Relaxed surfaces of Pd2Se3 (R-3m)

Miller indices refer to the conventional cell with roughly a = 3.8 Å, c = 47.3 Å. A slab's termination, or an adsorbate's site, needn't be the most stable one. Unless it was free, the lattice is the bulk crystal's, which may come from another functional.

A (0001) slab (4 Pd and 6 Se atoms), relaxed in r2SCAN+rVV10 with the first 3 atoms held:
10
Lattice="3.7514 0 0 -1.8757 3.2488 0 0 0 27.9402" pbc="T T F"
Se 0 2.166 13.324
Pd 1.876 1.083 14.624
Se 0 0 15.904
Se 0 0 7.191
Pd 0 2.166 8.301
Pd 1.876 1.083 9.848
Se 0 0 11.008
Se 0 2.166 18.233
Pd 1.876 1.083 19.507
Se 0 0 20.806

A (0001) slab (4 Pd and 6 Se atoms), relaxed in r2SCAN+rVV10:
10
Lattice="3.7514 0 0 -1.8757 3.2488 0 0 0 27.9952" pbc="T T F"
Se 0 0 7.107
Pd 0 2.166 8.396
Se 1.876 1.083 9.677
Se 0 0 12.094
Pd 0 2.166 13.23
Pd 1.876 1.083 14.765
Se 0 0 15.902
Se 0 2.166 18.318
Pd 1.876 1.083 19.6
Se 0 0 20.888
